Relaxed structures: Fm-3m Pt(100) on P4/mmm TiAlN2(001) [rock salt (100)]

10 cells of Pt(100) on 9 of TiAlN2(001), with [021] along [100]; the film is strained by −0.3% and −0.3% in the plane and +0.7% along its normal. The learned potential PET-MAD placed the film on the substrate, for up to three pairs of terminations. DFT then relaxed up to 6 Å on each side of the interface, with the rest of the substrate held and the rest of the film rigid, and the same atoms of each slab alone.

The strained slab of Fm-3m Pt(100) alone (Pt60), relaxed in r2SCAN+rVV10:
60
Lattice="8.7701 0 0 0 8.7701 0 0 0 23.04" pbc="T T F"
Pt 3.847 0.306 6.671
Pt 6.478 1.183 6.672
Pt 0.339 2.06 6.671
Pt 2.97 2.937 6.671
Pt 5.601 3.814 6.671
Pt 8.232 4.691 6.672
Pt 2.092 5.568 6.671
Pt 4.724 6.445 6.672
Pt 7.355 7.322 6.672
Pt 1.216 8.199 6.672
Pt 8.232 0.305 8.595
Pt 2.093 1.183 8.595
Pt 4.724 2.06 8.594
Pt 7.355 2.936 8.594
Pt 1.216 3.813 8.594
Pt 3.847 4.69 8.594
Pt 6.478 5.567 8.595
Pt 0.339 6.444 8.595
Pt 2.97 7.322 8.595
Pt 5.601 8.199 8.595
Pt 3.847 0.305 10.55
Pt 6.478 1.182 10.55
Pt 0.339 2.058 10.55
Pt 2.97 2.936 10.55
Pt 5.601 3.812 10.55
Pt 8.232 4.689 10.55
Pt 2.093 5.566 10.55
Pt 4.724 6.443 10.55
Pt 7.355 7.321 10.55
Pt 1.216 8.198 10.55
Pt 8.232 0.304 12.503
Pt 2.093 1.181 12.503
Pt 4.724 2.058 12.503
Pt 7.355 2.935 12.503
Pt 1.216 3.812 12.503
Pt 3.847 4.689 12.503
Pt 6.478 5.566 12.503
Pt 0.339 6.443 12.503
Pt 2.97 7.32 12.503
Pt 5.601 8.197 12.503
Pt 3.847 0.303 14.475
Pt 6.479 1.18 14.475
Pt 0.34 2.057 14.475
Pt 2.97 2.934 14.475
Pt 5.601 3.811 14.475
Pt 8.233 4.689 14.475
Pt 2.094 5.566 14.475
Pt 4.724 6.442 14.475
Pt 7.356 7.319 14.475
Pt 1.216 8.197 14.475
Pt 8.231 0.305 16.398
Pt 2.092 1.182 16.398
Pt 4.723 2.059 16.398
Pt 7.354 2.936 16.398
Pt 1.215 3.813 16.398
Pt 3.846 4.69 16.398
Pt 6.477 5.567 16.398
Pt 0.338 6.444 16.398
Pt 2.969 7.322 16.398
Pt 5.6 8.198 16.398

The interface (Al27N54Pt60Ti27), relaxed in r2SCAN+rVV10:
168
Lattice="8.7701 0 0 0 8.7701 0 0 0 36" pbc="T T F"
N 1.457 1.462 6.569
N 4.38 1.462 6.569
N 7.304 1.462 6.569
N 1.457 4.386 6.569
N 4.38 4.386 6.569
N 7.304 4.386 6.569
N 1.457 7.309 6.569
N 4.38 7.309 6.569
N 7.304 7.309 6.569
Al 0 0.003 6.655
Al 2.923 0.003 6.655
Al 5.846 0.003 6.655
Al 0 2.926 6.655
Al 2.923 2.926 6.655
Al 5.846 2.926 6.655
Al 0 5.849 6.655
Al 2.923 5.849 6.655
Al 5.846 5.849 6.655
N -0.001 0 8.733
N 2.923 0 8.733
N 5.846 0 8.733
Ti 1.461 1.462 8.727
Ti 4.385 1.462 8.727
Ti 7.308 1.462 8.727
N -0.001 2.923 8.733
N 2.923 2.923 8.733
N 5.846 2.923 8.733
Ti 1.461 4.385 8.727
Ti 4.385 4.385 8.727
Ti 7.308 4.385 8.727
N -0.001 5.846 8.733
N 2.923 5.846 8.733
N 5.846 5.846 8.733
Ti 1.461 7.308 8.727
Ti 4.385 7.308 8.727
Ti 7.308 7.308 8.727
Al 0 0 10.811
Al 2.923 0 10.811
Al 5.847 0 10.811
N 1.462 1.462 10.811
N 4.385 1.462 10.811
N 7.308 1.462 10.811
Al 0 2.923 10.811
Al 2.923 2.923 10.811
Al 5.847 2.923 10.811
N 1.462 4.385 10.811
N 4.385 4.385 10.811
N 7.308 4.385 10.811
Al 0 5.847 10.811
Al 2.923 5.847 10.811
Al 5.847 5.847 10.811
N 1.462 7.308 10.811
N 4.385 7.308 10.811
N 7.308 7.308 10.811
N 8.769 5.846 12.841
Ti 1.459 1.462 12.935
Ti 4.383 1.462 12.934
Ti 7.308 1.462 12.935
N 2.919 2.926 12.868
N 5.848 2.926 12.868
N 8.769 2.924 12.865
Ti 1.452 4.393 12.934
Ti 4.383 4.386 12.935
Ti 7.316 4.392 12.934
N 2.921 5.846 12.865
N 5.847 5.846 12.866
Ti 1.453 7.299 12.935
Ti 4.384 7.307 12.935
Ti 7.315 7.3 12.935
N 2.919 8.766 12.868
N 5.849 8.767 12.869
N 8.769 8.768 12.866
N 4.381 1.461 14.945
N 1.459 1.458 14.955
N 7.306 1.465 14.955
N 1.444 4.396 14.978
N 4.38 4.385 14.955
N 7.32 4.399 14.979
N 1.448 7.291 14.977
N 4.386 7.307 14.954
N 7.323 7.295 14.978
Al 2.915 2.928 15.107
Al 5.847 2.928 15.106
Al 8.768 2.931 15.124
Al 2.913 5.845 15.123
Al 5.853 5.845 15.12
Al 2.917 8.764 15.104
Al 5.849 8.767 15.103
Al 8.768 8.762 15.119
Al 8.769 5.844 15.205
N 5.843 0.011 16.994
N 8.767 0.007 17.008
N 2.916 2.911 16.997
N 5.829 2.923 16.996
N 8.764 2.913 17.016
N 2.932 5.844 17.014
N 5.838 5.847 17.01
N 2.929 8.766 16.995
N -0.001 5.845 17.166
Ti 4.382 1.459 17.41
Ti 7.302 1.433 17.467
Ti 1.462 1.484 17.465
Ti 7.289 4.318 17.548
Ti 4.406 4.381 17.472
Ti 4.357 7.311 17.458
Ti 7.24 7.321 17.536
Ti 1.467 7.374 17.545
Ti 1.524 4.375 17.557
Pt 8.686 5.825 19.48
Pt 1.656 0.56 19.743
Pt 6.981 2.321 19.744
Pt 0.856 3.182 19.723
Pt 3.433 4.106 19.743
Pt 6.047 4.903 19.723
Pt 2.568 6.743 19.733
Pt 5.194 7.551 19.745
Pt 7.786 8.474 19.73
Pt 4.316 1.445 19.768
Pt 7.853 4.097 21.71
Pt 1.661 4.977 21.716
Pt 6.97 6.675 21.712
Pt 0.78 7.56 21.719
Pt 6.072 0.553 21.757
Pt 8.702 1.444 21.758
Pt 2.56 2.332 21.758
Pt 5.205 3.198 21.757
Pt 4.315 5.827 21.758
Pt 3.427 8.457 21.758
Pt 1.667 0.564 23.719
Pt 4.317 1.444 23.712
Pt 6.966 2.324 23.717
Pt 0.811 3.213 23.721
Pt 3.435 4.091 23.72
Pt 6.086 4.946 23.721
Pt 8.699 5.826 23.724
Pt 2.544 6.708 23.721
Pt 5.196 7.562 23.716
Pt 7.819 8.442 23.72
Pt 6.069 0.565 25.668
Pt 8.7 1.442 25.668
Pt 2.561 2.319 25.668
Pt 5.192 3.196 25.668
Pt 7.823 4.073 25.668
Pt 1.684 4.95 25.668
Pt 4.315 5.827 25.668
Pt 6.946 6.704 25.668
Pt 0.807 7.581 25.668
Pt 3.438 8.458 25.668
Pt 1.684 0.565 27.639
Pt 4.315 1.442 27.639
Pt 6.946 2.318 27.639
Pt 0.807 3.196 27.639
Pt 3.438 4.072 27.639
Pt 6.069 4.95 27.639
Pt 8.7 5.827 27.639
Pt 2.561 6.704 27.639
Pt 5.192 7.581 27.639
Pt 7.823 8.458 27.639
Pt 6.068 0.567 29.562
Pt 8.699 1.444 29.562
Pt 2.56 2.321 29.562
Pt 5.191 3.197 29.562
Pt 7.822 4.074 29.562
Pt 1.683 4.952 29.562
Pt 4.314 5.829 29.562
Pt 6.945 6.705 29.562
Pt 0.806 7.583 29.562
Pt 3.437 8.46 29.562
